Relaxed point defects in OsCa18O19 (R-3)

Each is one defect in a periodic cell, named by the atoms that it adds and removes. Nearby atoms may have rearranged, and its site needn't be the most stable one. Unless it was free, the lattice is the bulk crystal's, which may come from another functional.

One O vacancy (Ca36O37Os2, charge +2, atomic moments summing to 2 μB), loosely relaxed in r2SCAN:
75
Lattice="-7.3293 -4.2316 5.4929 0 8.4631 5.4929 -7.3293 4.2316 -5.4929" pbc="T T T"
Ca -8.104 2.453 -2.747
Ca -5.367 4.432 -2.697
Ca -8.54 5.77 -2.726
O -10.032 2.226 -1.384
O -4.236 2.889 -1.405
O -7.319 4.234 -1.396
O -7.694 7.53 -1.411
Ca -8.851 0.667 -0.008
Ca -3.082 1.324 0.009
Ca -11.908 2.002 -0.037
Ca -6.192 2.691 0.047
Ca -3.485 4.683 0.006
Ca -6.575 5.992 0.046
Ca -9.654 7.346 -0.006
Ca -6.988 9.377 -0.023
Os -14.596 0.148 0.109
Ca -9.218 4.016 0.057
O -6.343 11.424 1.181
O -1.739 -0.185 1.26
O -2.314 3.088 1.336
O -2.716 6.453 1.343
O -7.719 -0.901 1.389
O -10.802 0.451 1.385
O -4.994 1.091 1.361
O -8.075 2.499 1.411
O -11.227 3.761 1.375
O -5.464 4.443 1.406
O -8.453 5.743 1.414
O -11.577 7.125 1.386
O -5.79 7.834 1.362
O -8.875 9.13 1.373
Ca -9.651 -1.095 2.701
Ca -3.869 -0.445 2.746
Ca -6.941 0.948 2.739
Ca -9.979 2.269 2.75
Ca -4.308 2.918 2.746
Os -7.332 4.229 2.743
Ca -1.569 4.858 2.71
Ca -10.353 5.559 2.748
Ca -4.681 6.186 2.744
Ca -7.708 7.521 2.741
Ca -10.789 8.9 2.713
Ca -13.06 3.685 2.845
Ca -4.997 9.528 2.777
O -0.819 6.557 4.026
O -5.776 -0.672 4.127
O -8.876 0.628 4.118
O -3.077 1.321 4.108
O -11.98 2.004 4.082
O -6.217 2.718 4.074
O -9.196 4.016 4.077
O -3.483 4.654 4.12
O -12.334 5.37 4.148
O -6.591 5.953 4.073
O -9.666 7.37 4.129
O -3.865 8.02 4.114
O -6.938 9.365 4.105
O -12.894 8.696 4.269
O -8.286 -2.889 4.357
Ca -8.087 2.484 5.448
Ca -2.664 6.459 5.449
Ca -7.733 -0.838 5.454
Ca -5.011 1.126 5.498
Ca -11.177 3.787 5.512
Ca -5.431 4.445 5.45
Ca -8.468 5.762 5.453
Ca -11.569 7.143 5.486
Ca -5.79 7.777 5.493
O -6.924 0.828 6.849
O -7.336 4.233 6.884
O -10.426 5.576 6.891
O -4.624 6.235 6.878
Ca -6.546 6.012 8.236
Ca -6.216 2.687 8.271
Ca -9.242 3.943 8.251

One O vacancy (Ca36O37Os2, charge +1, atomic moments summing to 1.1 μB), relaxed in r2SCAN:
75
Lattice="-7.3293 -4.2316 5.4929 0 8.4631 5.4929 -7.3293 4.2316 -5.4929" pbc="T T T"
Ca -8.09 2.461 -2.755
Ca -8.513 5.766 -2.751
Ca -5.398 4.437 -2.745
O -10.037 2.223 -1.383
O -4.242 2.89 -1.397
O -7.328 4.23 -1.376
O -7.698 7.533 -1.408
Ca -8.86 0.668 -0.005
Ca -3.068 1.325 -0.003
Ca -11.943 1.997 -0.019
Ca -6.186 2.69 0.038
Ca -9.228 4.011 0.046
Ca -3.486 4.677 -0.011
Ca -6.573 5.997 0.034
Ca -9.646 7.348 -0.012
Ca -6.979 9.415 -0.016
Os -14.589 0.153 0.116
O -1.745 -0.188 1.264
O -2.333 3.095 1.345
O -2.719 6.449 1.341
O -6.262 11.303 1.274
O -7.716 -0.898 1.379
O -10.786 0.453 1.381
O -5 1.092 1.365
O -8.074 2.503 1.413
O -11.219 3.77 1.38
O -5.467 4.446 1.409
O -8.453 5.741 1.414
O -11.576 7.126 1.384
O -5.79 7.824 1.363
O -8.877 9.127 1.375
Ca -9.64 -1.114 2.729
Ca -3.864 -0.445 2.75
Ca -6.945 0.94 2.744
Ca -9.987 2.255 2.748
Ca -4.3 2.912 2.742
Os -7.332 4.23 2.744
Ca -1.567 4.855 2.702
Ca -4.672 6.2 2.743
Ca -7.708 7.525 2.74
Ca -10.792 8.904 2.72
Ca -13.072 3.668 2.835
Ca -10.359 5.561 2.751
Ca -5.01 9.558 2.757
O -0.821 6.554 4.022
O -5.771 -0.659 4.117
O -8.874 0.639 4.12
O -3.08 1.324 4.11
O -11.975 2.013 4.091
O -6.217 2.721 4.075
O -9.195 4.013 4.078
O -3.484 4.655 4.118
O -12.329 5.367 4.14
O -6.59 5.953 4.072
O -9.66 7.367 4.125
O -3.869 8.016 4.115
O -6.94 9.358 4.111
O -8.371 -2.792 4.253
O -12.884 8.698 4.262
Ca -7.726 -0.901 5.463
Ca -5.016 1.12 5.499
Ca -8.089 2.469 5.459
Ca -11.175 3.789 5.516
Ca -5.427 4.45 5.455
Ca -8.472 5.763 5.458
Ca -2.651 6.465 5.452
Ca -11.582 7.147 5.502
Ca -5.786 7.782 5.492
O -6.924 0.837 6.851
O -7.329 4.232 6.876
O -10.418 5.572 6.882
O -4.618 6.238 6.875
Ca -6.218 2.691 8.282
Ca -9.227 3.962 8.277
Ca -6.559 6.012 8.253

One Ca vacancy (Ca35O38Os2, charge -2), loosely relaxed in r2SCAN:
75
Lattice="-7.3293 -4.2316 5.4929 0 8.4631 5.4929 -7.3293 4.2316 -5.4929" pbc="T T T"
Ca -8.079 2.474 -2.802
Ca -5.416 4.547 -2.768
Ca -8.409 5.819 -2.77
O -10.025 2.218 -1.381
O -4.235 2.877 -1.374
O -7.298 4.234 -1.385
O -7.837 7.54 -1.276
Ca -6.919 9.359 -0.066
Ca -8.867 0.687 -0.004
Ca -3.025 1.306 0.001
Ca -6.163 2.703 0.035
Ca -9.201 4.028 0.026
Ca -3.443 4.664 0.016
Ca -6.542 6.044 -0.032
Ca -9.665 7.337 0.01
Ca -12.011 2.029 0.067
O -13.982 1.55 1.195
O -1.874 -0.226 1.336
O -11.069 3.799 1.27
O -6.214 11.184 1.335
O -7.713 -0.882 1.373
O -10.782 0.477 1.387
O -5.002 1.101 1.374
O -8.061 2.506 1.421
O -2.303 3.095 1.38
O -5.469 4.444 1.428
O -8.44 5.744 1.432
O -2.713 6.463 1.384
O -11.595 7.125 1.387
O -5.782 7.809 1.367
O -8.887 9.124 1.39
Ca -10.066 2.293 2.743
Os -7.33 4.237 2.746
Ca -1.46 4.854 2.738
Ca -10.455 5.509 2.747
Ca -4.659 6.205 2.735
Ca -7.716 7.524 2.734
Ca -5.015 9.589 2.737
Ca -9.639 -1.109 2.753
Ca -3.839 -0.443 2.769
Ca -6.954 0.944 2.762
Ca -4.271 2.907 2.762
Ca -10.818 8.909 2.757
O -5.779 -0.659 4.123
O -8.864 0.647 4.109
O -3.097 1.334 4.108
O -6.202 2.728 4.069
O -9.22 4.039 4.065
O -3.488 4.68 4.126
O -6.587 5.968 4.083
O -0.778 6.648 4.103
O -9.637 7.379 4.121
O -3.873 8.01 4.121
O -6.935 9.361 4.126
O -8.455 -2.719 4.157
O -11.876 1.897 4.216
O -12.277 5.464 4.216
O -12.8 8.689 4.159
Ca -8.11 2.49 5.437
Ca -11.233 3.784 5.427
Os -0.029 8.4 5.445
Ca -5.441 4.447 5.462
Ca -8.498 5.78 5.456
Ca -2.649 6.47 5.486
Ca -11.623 7.18 5.512
Ca -5.787 7.792 5.501
Ca -7.658 -0.92 5.557
Ca -5.036 1.065 5.58
O -7.028 0.997 6.757
O -7.338 4.255 6.865
O -10.408 5.571 6.884
O -4.634 6.238 6.87
Ca -6.179 2.612 8.281
Ca -9.233 3.99 8.265
Ca -6.573 5.98 8.291

One Os vacancy (Ca36O38Os, charge -2), relaxed in r2SCAN:
75
Lattice="-7.3293 -4.2316 5.4929 0 8.4631 5.4929 -7.3293 4.2316 -5.4929" pbc="T T T"
Ca -8.067 2.494 -2.816
Ca -5.454 4.462 -2.817
Ca -8.464 5.741 -2.816
O -10.011 2.236 -1.351
O -4.259 2.907 -1.35
O -7.328 4.232 -1.365
O -7.715 7.553 -1.351
Ca -8.879 0.679 -0.022
Ca -3.007 1.287 0.002
Ca -12.039 1.962 0.003
Ca -6.18 2.687 0.022
Ca -9.241 4.01 0.022
Ca -3.475 4.666 -0.021
Ca -6.564 6 0.022
Ca -9.63 7.353 -0.021
Ca -6.938 9.448 0.002
O -7.714 -0.87 1.352
O -10.804 0.484 1.36
O -5.043 1.112 1.374
O -8.078 2.513 1.418
O -2.345 3.094 1.36
O -11.173 3.814 1.375
O -5.464 4.442 1.417
O -8.441 5.742 1.417
O -2.717 6.45 1.352
O -11.554 7.116 1.351
O -5.769 7.771 1.375
O -8.835 9.117 1.36
O -2.074 -0.253 1.481
O -13.84 1.924 1.48
O -6.071 11.025 1.481
Ca -9.676 -1.091 2.712
Ca -10.008 2.267 2.741
Ca -4.287 2.894 2.741
Os -7.328 4.232 2.746
Ca -1.546 4.859 2.71
Ca -7.69 7.536 2.74
Ca -10.762 8.926 2.711
Ca -3.894 -0.462 2.782
Ca -6.966 0.928 2.752
Ca -13.111 3.604 2.782
Ca -10.369 5.571 2.752
Ca -4.648 6.197 2.752
Ca -4.98 9.554 2.782
O -8.584 -2.561 4.013
O -0.817 6.539 4.011
O -12.582 8.718 4.012
O -5.821 -0.653 4.133
O -8.887 0.693 4.117
O -3.102 1.348 4.141
O -11.939 2.014 4.141
O -6.215 2.722 4.075
O -9.193 4.022 4.075
O -3.484 4.651 4.118
O -12.312 5.369 4.132
O -6.578 5.951 4.075
O -9.613 7.352 4.118
O -3.852 7.979 4.133
O -6.943 9.334 4.14
Ca -7.718 -0.983 5.491
Ca -5.026 1.112 5.513
Ca -8.092 2.464 5.471
Ca -11.181 3.799 5.514
Ca -5.416 4.454 5.471
Ca -8.476 5.777 5.471
Ca -2.617 6.503 5.49
Ca -11.65 7.177 5.49
Ca -5.777 7.785 5.514
O -6.941 0.911 6.843
O -10.398 5.557 6.843
O -4.645 6.228 6.843
O -7.328 4.232 6.858
Ca -6.192 2.724 8.309
Ca -9.203 4.003 8.309
Ca -6.59 5.97 8.308

One interstitial O atom (Ca36O39Os2, charge -2), loosely relaxed in r2SCAN:
77
Lattice="-7.3293 -4.2316 5.4929 0 8.4631 5.4929 -7.3293 4.2316 -5.4929" pbc="T T T"
O -7.379 4.059 -3.917
Ca -5.458 4.364 -2.805
Ca -8.504 5.676 -2.805
Ca -8.091 2.412 -2.743
O -7.711 7.556 -1.366
O -10.033 2.21 -1.333
O -4.215 2.875 -1.324
O -7.336 4.208 -1.227
Ca -8.881 0.669 -0.011
Ca -3.003 1.284 0.05
Ca -11.993 2.006 -0.026
Ca -9.243 4.012 0.047
Ca -3.493 4.666 -0.007
Ca -6.569 5.973 0.038
Ca -9.622 7.34 -0.008
Ca -6.188 2.681 0.051
Ca -6.896 9.407 0.051
O -7.723 -0.852 1.328
O -13.824 2 1.296
O -10.8 0.458 1.362
O -5.088 1.134 1.39
O -8.109 2.52 1.436
O -2.336 3.135 1.386
O -11.195 3.817 1.38
O -5.458 4.428 1.446
O -8.45 5.74 1.438
O -2.698 6.447 1.371
O -11.558 7.126 1.367
O -5.752 7.691 1.396
O -8.85 9.093 1.382
O -2.411 -0.275 1.492
O -5.841 10.725 1.468
Ca -9.669 -1.113 2.71
Ca -6.992 0.968 2.747
Ca -10.045 2.255 2.74
Ca -4.271 2.884 2.75
Ca -7.683 7.52 2.75
Ca -10.797 8.928 2.715
Ca -3.979 -0.454 2.849
Ca -13.127 3.576 2.76
Os -7.335 4.232 2.758
Ca -1.527 4.892 2.761
Ca -10.379 5.565 2.752
Ca -4.633 6.168 2.767
Ca -4.921 9.463 2.851
O -12.744 8.807 3.947
O -8.434 -2.611 3.956
O -5.866 -0.571 4.129
O -8.925 0.697 4.106
O -11.967 2 4.125
O -6.217 2.729 4.08
O -9.214 4.017 4.07
O -3.445 4.648 4.129
O -12.32 5.35 4.096
O -6.566 5.949 4.079
O -9.647 7.36 4.111
O -3.798 7.94 4.141
O -3.117 1.349 4.179
O -0.706 6.743 4.159
O -6.934 9.302 4.17
Os -7.118 -3.733 5.418
Ca -8.474 5.773 5.444
Ca -7.744 -0.886 5.452
Ca -5.042 1.131 5.527
Ca -8.107 2.48 5.454
Ca -11.198 3.8 5.524
Ca -5.409 4.45 5.456
Ca -2.637 6.517 5.549
Ca -11.643 7.144 5.508
Ca -5.747 7.794 5.522
O -7.324 4.225 6.822
O -4.676 6.192 6.831
O -6.962 0.946 6.876
O -10.322 5.527 6.852
Ca -6.578 6.061 8.174
Ca -6.182 2.722 8.268
Ca -9.186 3.995 8.271

One interstitial O atom (Ca36O39Os2, charge -1, atomic moments summing to 0.9 μB), loosely relaxed in r2SCAN:
77
Lattice="-7.3293 -4.2316 5.4929 0 8.4631 5.4929 -7.3293 4.2316 -5.4929" pbc="T T T"
O -7.487 3.812 -4.125
Ca -5.503 4.328 -2.87
Ca -8.511 5.638 -2.852
Ca -8.113 2.378 -2.659
O -7.706 7.589 -1.369
O -10.046 2.208 -1.328
O -4.243 2.9 -1.335
O -7.35 4.215 -1.297
Ca -8.871 0.665 0.011
Ca -3.139 1.35 0.05
Ca -11.991 2.01 -0.005
Ca -9.249 4.028 0.046
Ca -3.506 4.686 -0.013
Ca -6.57 5.992 0.016
Ca -9.607 7.36 -0.011
Ca -6.209 2.711 0.061
Ca -6.87 9.454 0.081
O -13.878 1.887 1.261
O -7.726 -0.866 1.357
O -10.802 0.455 1.352
O -5.124 1.157 1.394
O -8.117 2.529 1.435
O -2.332 3.147 1.383
O -11.206 3.803 1.37
O -5.461 4.447 1.441
O -8.439 5.738 1.426
O -2.688 6.453 1.381
O -11.549 7.133 1.379
O -5.752 7.717 1.393
O -8.843 9.117 1.402
O -5.714 10.788 1.443
O -2.455 -0.131 1.481
Ca -9.683 -1.106 2.724
Ca -10.051 2.249 2.744
Ca -10.363 5.547 2.739
Ca -7.675 7.506 2.747
Ca -10.786 8.916 2.724
Ca -6.998 0.982 2.758
Ca -4.275 2.902 2.762
Ca -13.135 3.553 2.758
Os -7.329 4.235 2.757
Ca -1.536 4.881 2.757
Ca -4.626 6.178 2.771
Ca -4.926 9.457 2.846
Ca -3.99 -0.438 2.863
O -12.761 8.763 4.04
O -8.446 -2.642 4.052
O -5.875 -0.6 4.147
O -8.922 0.689 4.114
O -11.974 2.001 4.113
O -6.21 2.738 4.091
O -9.204 4.01 4.068
O -3.424 4.679 4.141
O -12.308 5.34 4.087
O -6.548 5.95 4.083
O -9.617 7.355 4.105
O -3.118 1.359 4.185
O -0.641 6.886 4.225
O -3.803 7.953 4.154
O -6.931 9.309 4.172
Os -7.192 -3.896 5.267
Ca -8.441 5.755 5.438
Ca -7.746 -0.869 5.476
Ca -5.036 1.141 5.53
Ca -8.099 2.485 5.462
Ca -11.193 3.789 5.514
Ca -5.386 4.459 5.463
Ca -11.51 7.081 5.497
Ca -5.755 7.796 5.529
Ca -2.61 6.577 5.591
O -7.301 4.231 6.846
O -6.963 0.932 6.885
O -10.281 5.514 6.855
O -4.663 6.204 6.875
Ca -6.571 6.075 8.173
Ca -6.157 2.7 8.255
Ca -9.201 3.997 8.262

One interstitial O atom (Ca36O39Os2, charge -3, atomic moments summing to 0.9 μB), loosely relaxed in r2SCAN:
77
Lattice="-7.3293 -4.2316 5.4929 0 8.4631 5.4929 -7.3293 4.2316 -5.4929" pbc="T T T"
O -7.28 4.119 -3.773
Ca -8.077 2.446 -2.779
Ca -5.422 4.374 -2.797
Ca -8.497 5.688 -2.814
O -7.707 7.563 -1.363
O -10.02 2.216 -1.325
O -4.226 2.878 -1.324
O -7.337 4.203 -1.167
Ca -8.875 0.674 -0.02
Ca -12.055 1.948 -0.046
Ca -9.251 3.998 0.045
Ca -3.507 4.673 -0.009
Ca -6.571 5.974 0.032
Ca -9.614 7.325 -0.026
Ca -6.896 9.42 0.027
Ca -2.984 1.279 0.068
Ca -6.185 2.674 0.055
O -7.714 -0.866 1.344
O -13.877 2.093 1.299
O -11.535 7.11 1.337
O -8.806 9.081 1.346
O -10.796 0.466 1.352
O -5.09 1.123 1.409
O -8.106 2.511 1.444
O -2.394 3.179 1.405
O -11.197 3.815 1.381
O -8.445 5.74 1.438
O -2.71 6.453 1.361
O -5.743 7.689 1.393
O -5.803 10.713 1.408
O -2.405 -0.354 1.492
O -5.466 4.428 1.45
Ca -9.675 -1.114 2.698
Ca -10.053 2.264 2.728
Ca -13.134 3.591 2.748
Ca -10.371 5.57 2.747
Ca -7.659 7.52 2.745
Ca -10.719 8.928 2.681
Ca -6.996 0.946 2.752
Ca -4.284 2.879 2.757
Os -7.337 4.228 2.76
Ca -1.534 4.89 2.753
Ca -4.635 6.166 2.765
Ca -4.919 9.475 2.842
Ca -3.975 -0.471 2.856
O -8.513 -2.59 3.935
O -12.51 8.698 3.911
O -5.872 -0.581 4.126
O -8.948 0.722 4.091
O -11.968 2.016 4.126
O -6.23 2.721 4.084
O -9.213 4.022 4.07
O -3.46 4.638 4.131
O -12.309 5.342 4.081
O -6.556 5.94 4.079
O -0.77 6.71 4.119
O -9.583 7.345 4.105
O -3.818 7.932 4.135
O -3.126 1.337 4.173
O -6.92 9.303 4.167
Os -7.399 -3.58 5.503
Ca -7.79 -0.84 5.453
Ca -5.047 1.114 5.532
Ca -8.113 2.485 5.458
Ca -11.201 3.812 5.519
Ca -5.409 4.437 5.47
Ca -8.453 5.773 5.456
Ca -2.648 6.494 5.525
Ca -11.62 7.153 5.464
Ca -5.746 7.784 5.541
O -7.321 4.22 6.838
O -10.31 5.523 6.838
O -4.689 6.177 6.834
O -6.967 0.978 6.879
Ca -6.166 2.743 8.298
Ca -9.207 3.995 8.263
Ca -6.548 5.993 8.259

One interstitial Ca atom (Ca37O38Os2, charge +2), relaxed in r2SCAN:
77
Lattice="-7.3293 -4.2316 5.4929 0 8.4631 5.4929 -7.3293 4.2316 -5.4929" pbc="T T T"
Ca -7.329 4.231 -4.123
Ca -8.187 2.267 -2.531
Ca -5.199 4.471 -2.531
Ca -8.601 5.956 -2.53
O -7.329 4.231 -1.454
O -10.083 2.184 -1.285
O -4.179 2.869 -1.285
O -7.724 7.64 -1.285
Ca -8.903 0.637 0.059
Ca -3.099 1.298 0.095
Ca -11.984 2.033 0.094
Ca -6.188 2.68 0.079
Ca -9.242 4.018 0.079
Ca -3.43 4.665 0.059
Ca -6.556 5.994 0.079
Ca -9.654 7.391 0.058
Ca -6.905 9.36 0.095
O -7.73 -0.883 1.35
O -2.7 6.441 1.35
O -11.556 7.135 1.349
O -10.811 0.442 1.427
O -5.036 1.101 1.396
O -8.079 2.511 1.425
O -2.306 3.11 1.427
O -11.186 3.81 1.395
O -5.464 4.441 1.425
O -8.442 5.741 1.425
O -5.765 7.782 1.395
O -8.871 9.141 1.427
O -2.115 -0.259 1.542
O -13.824 1.961 1.542
O -6.048 10.99 1.541
Ca -9.631 -1.116 2.744
Os -7.329 4.231 2.74
Ca -1.548 4.91 2.744
Ca -10.808 8.898 2.745
Ca -3.91 -0.453 2.834
Ca -6.963 0.933 2.752
Ca -9.972 2.279 2.764
Ca -4.317 2.919 2.764
Ca -13.094 3.613 2.833
Ca -10.368 5.562 2.752
Ca -4.656 6.197 2.751
Ca -7.698 7.496 2.764
Ca -4.982 9.534 2.834
O -8.463 -2.718 4.112
O -5.836 -0.707 4.135
O -8.88 0.63 4.122
O -6.214 2.708 4.057
O -9.205 4.026 4.057
O -3.435 4.688 4.122
O -12.352 5.408 4.136
O -6.568 5.958 4.057
O -0.743 6.723 4.112
O -9.672 7.374 4.122
O -3.799 7.993 4.135
O -12.779 8.688 4.111
O -3.12 1.366 4.195
O -11.914 2.018 4.195
O -6.952 9.309 4.195
Ca -8.094 2.471 5.391
Ca -5.423 4.447 5.392
Ca -8.47 5.774 5.392
Ca -5.016 1.097 5.481
Ca -11.199 3.795 5.48
Ca -5.772 7.8 5.481
Ca -7.691 -0.883 5.55
Ca -2.718 6.475 5.55
Ca -11.577 7.103 5.551
O -7.329 4.231 6.725
O -6.96 0.896 6.844
O -10.401 5.578 6.844
O -4.625 6.218 6.844
Ca -6.11 2.603 8.029
Ca -9.347 3.99 8.03
Ca -6.529 6.099 8.03
Os -7.329 4.231 9.882

One interstitial Ca atom (Ca37O38Os2, charge +1, atomic moments summing to 0.8 μB), loosely relaxed in r2SCAN:
77
Lattice="-7.3293 -4.2316 5.4929 0 8.4631 5.4929 -7.3293 4.2316 -5.4929" pbc="T T T"
Ca -7.343 4.235 -4.201
Ca -8.17 2.289 -2.53
Ca -5.221 4.469 -2.534
Ca -8.595 5.949 -2.531
O -7.334 4.238 -1.423
O -10.067 2.201 -1.277
O -4.199 2.87 -1.275
O -7.725 7.648 -1.283
Ca -8.907 0.635 0.06
Ca -3.088 1.279 0.079
Ca -11.987 2.019 0.101
Ca -6.188 2.679 0.085
Ca -9.245 4.018 0.085
Ca -3.432 4.66 0.058
Ca -6.557 6.01 0.079
Ca -9.653 7.397 0.051
Ca -6.92 9.425 0.068
O -2.714 6.441 1.346
O -11.548 7.13 1.343
O -7.741 -0.88 1.353
O -10.811 0.442 1.438
O -5.048 1.096 1.405
O -8.086 2.506 1.432
O -2.309 3.098 1.422
O -11.188 3.814 1.405
O -5.466 4.443 1.428
O -8.443 5.749 1.427
O -5.772 7.793 1.391
O -8.852 9.157 1.412
O -2.125 -0.258 1.565
O -13.827 1.959 1.591
O -6.055 10.998 1.592
Os -7.333 4.23 2.741
Ca -1.549 4.925 2.74
Ca -10.773 8.909 2.722
Ca -9.637 -1.143 2.755
Ca -3.912 -0.456 2.835
Ca -6.973 0.927 2.758
Ca -9.983 2.268 2.769
Ca -4.312 2.911 2.76
Ca -13.095 3.614 2.84
Ca -10.367 5.569 2.756
Ca -4.654 6.201 2.752
Ca -7.692 7.511 2.758
Ca -4.982 9.529 2.832
O -8.577 -2.772 4.066
O -5.835 -0.703 4.135
O -8.883 0.623 4.126
O -6.219 2.705 4.058
O -9.209 4.021 4.056
O -3.446 4.676 4.116
O -12.349 5.405 4.132
O -6.575 5.956 4.053
O -0.854 6.737 4.05
O -9.65 7.369 4.117
O -3.857 7.983 4.141
O -12.578 8.719 4.089
O -3.123 1.366 4.199
O -11.915 2.021 4.201
O -6.959 9.31 4.203
Ca -8.103 2.462 5.408
Ca -5.42 4.449 5.397
Ca -8.478 5.766 5.405
Ca -7.698 -0.944 5.531
Ca -5.024 1.094 5.487
Ca -11.194 3.8 5.504
Ca -2.703 6.498 5.524
Ca -5.781 7.795 5.49
Ca -11.579 7.114 5.553
O -7.325 4.225 6.701
O -6.962 0.877 6.837
O -10.41 5.571 6.845
O -4.625 6.223 6.841
Ca -6.119 2.607 8.025
Ca -6.54 6.091 8.032
Ca -9.307 3.988 8.106
Os -7.144 4.249 9.859

One interstitial Os atom (Ca36O38Os3, charge +2), loosely relaxed in r2SCAN:
77
Lattice="-7.3293 -4.2316 5.4929 0 8.4631 5.4929 -7.3293 4.2316 -5.4929" pbc="T T T"
Ca -8.111 2.48 -2.831
Ca -5.437 4.465 -2.834
Ca -8.457 5.778 -2.819
O -10.042 2.144 -1.421
O -4.239 2.941 -1.363
O -7.313 4.2 -1.429
O -7.725 7.598 -1.42
Ca -6.107 2.628 -0.18
Ca -9.316 3.955 -0.128
Ca -6.542 6.059 -0.119
Ca -9.643 7.341 -0.056
Ca -8.878 0.621 -0.03
Ca -3.022 1.348 0.014
Ca -11.992 1.969 -0.007
Ca -3.437 4.745 -0.008
Ca -6.983 9.411 -0.019
O -8.341 5.545 1.119
O -1.874 -0.205 1.311
O -10.77 0.432 1.35
O -13.911 1.744 1.305
O -11.207 3.78 1.32
O -11.583 7.137 1.335
O -6.224 11.181 1.313
O -5.008 1.189 1.366
O -8.136 2.446 1.365
O -2.296 3.166 1.351
O -5.39 4.522 1.382
O -2.731 6.5 1.412
O -5.834 7.804 1.385
O -8.91 9.091 1.368
O -7.719 -0.799 1.502
Os -7.15 3.999 2.155
Ca -3.861 -0.437 2.733
Ca -4.17 2.912 2.724
Ca -13.138 3.588 2.71
Ca -1.544 4.938 2.729
Ca -10.544 5.532 2.693
Ca -7.679 7.652 2.708
Ca -10.84 8.903 2.691
Ca -6.94 0.896 2.787
Ca -10.08 2.263 2.753
Ca -4.646 6.296 2.809
Ca -5.046 9.583 2.778
Ca -9.688 -1.024 2.866
Os -7.971 5.073 3.749
O -6.157 2.735 3.853
O -5.763 -0.642 4.126
O -8.875 0.747 4.141
O -3.087 1.333 4.078
O -11.972 2.012 4.078
O -3.489 4.696 4.118
O -12.399 5.361 4.113
O -6.982 9.391 4.12
O -8.449 -2.683 4.179
O -9.592 4.022 4.232
O -0.767 6.741 4.199
O -9.416 7.007 4.174
O -3.883 8.055 4.173
O -12.748 8.651 4.181
O -6.493 6.313 4.26
Os -7.329 -4.225 5.496
Ca -7.702 -0.887 5.503
Ca -5.029 1.133 5.459
Ca -8.134 2.555 5.487
Ca -5.471 4.503 5.467
Ca -2.695 6.474 5.505
Ca -11.648 7.109 5.517
Ca -11.307 3.808 5.576
Ca -5.76 7.881 5.605
Ca -8.597 5.909 6.08
O -6.948 0.95 6.827
O -4.635 6.237 6.904
O -7.345 4.256 6.994
O -10.522 5.6 7.014
Ca -6.22 2.706 8.285
Ca -9.262 3.995 8.391
Ca -6.528 5.989 8.382

One interstitial Os atom (Ca36O38Os3, charge +1, atomic moments summing to 0.9 μB), loosely relaxed in r2SCAN:
77
Lattice="-7.3293 -4.2316 5.4929 0 8.4631 5.4929 -7.3293 4.2316 -5.4929" pbc="T T T"
Ca -8.114 2.476 -2.814
Ca -5.419 4.468 -2.8
Ca -8.491 5.794 -2.819
O -10.067 2.213 -1.416
O -4.22 2.899 -1.415
O -7.337 4.248 -1.37
O -7.722 7.636 -1.435
Ca -9.419 3.987 -0.191
Ca -6.493 6.168 -0.198
Ca -6.094 2.586 -0.141
Ca -9.693 7.413 -0.093
Os -0.019 0.013 0.007
Ca -8.882 0.709 -0.028
Ca -3.032 1.334 0.004
Ca -12.011 1.967 0.01
Ca -3.452 4.697 -0.031
Ca -6.987 9.429 0.002
O -8.528 5.861 1.014
O -7.96 2.433 1.192
O -5.41 4.357 1.165
O -1.88 -0.208 1.321
O -13.913 1.732 1.334
O -6.242 11.201 1.341
O -10.776 0.479 1.393
O -4.993 1.131 1.371
O -2.327 3.147 1.36
O -11.145 3.772 1.398
O -2.764 6.45 1.434
O -11.535 7.11 1.445
O -5.841 7.788 1.386
O -8.902 9.119 1.364
O -7.72 -0.788 1.476
Os -7.463 4.412 1.729
Ca -3.885 -0.433 2.726
Ca -9.954 2.284 2.734
Ca -4.321 2.905 2.749
Ca -13.096 3.596 2.725
Ca -1.574 4.911 2.74
Ca -9.662 -1.04 2.828
Ca -6.904 0.983 2.813
Ca -10.4 5.587 2.81
Ca -4.716 6.197 2.758
Ca -7.764 7.556 2.755
Ca -10.815 8.914 2.761
Ca -5.048 9.565 2.753
Os -7.682 4.686 3.762
O -3.108 1.359 4.049
O -5.769 -0.673 4.145
O -8.85 0.705 4.138
O -11.904 2.047 4.068
O -3.515 4.706 4.1
O -12.35 5.351 4.145
O -3.904 8.019 4.128
O -6.971 9.314 4.069
O -8.455 -2.707 4.172
O -0.771 6.761 4.178
O -9.713 7.413 4.193
O -12.821 8.69 4.178
O -6.048 2.539 4.31
O -9.366 3.946 4.408
O -6.488 6.091 4.403
Ca -7.697 -0.934 5.505
Ca -2.699 6.502 5.493
Ca -11.675 7.179 5.518
Ca -4.983 1.079 5.563
Ca -8.069 2.377 5.593
Ca -11.25 3.799 5.591
Ca -5.346 4.407 5.588
Ca -5.771 7.847 5.585
Ca -8.672 6.043 5.817
O -6.941 0.878 6.927
O -7.378 4.285 6.86
O -4.623 6.246 6.909
O -10.501 5.609 6.958
Ca -6.203 2.704 8.31
Ca -9.272 4.013 8.319
Ca -6.566 6.016 8.315
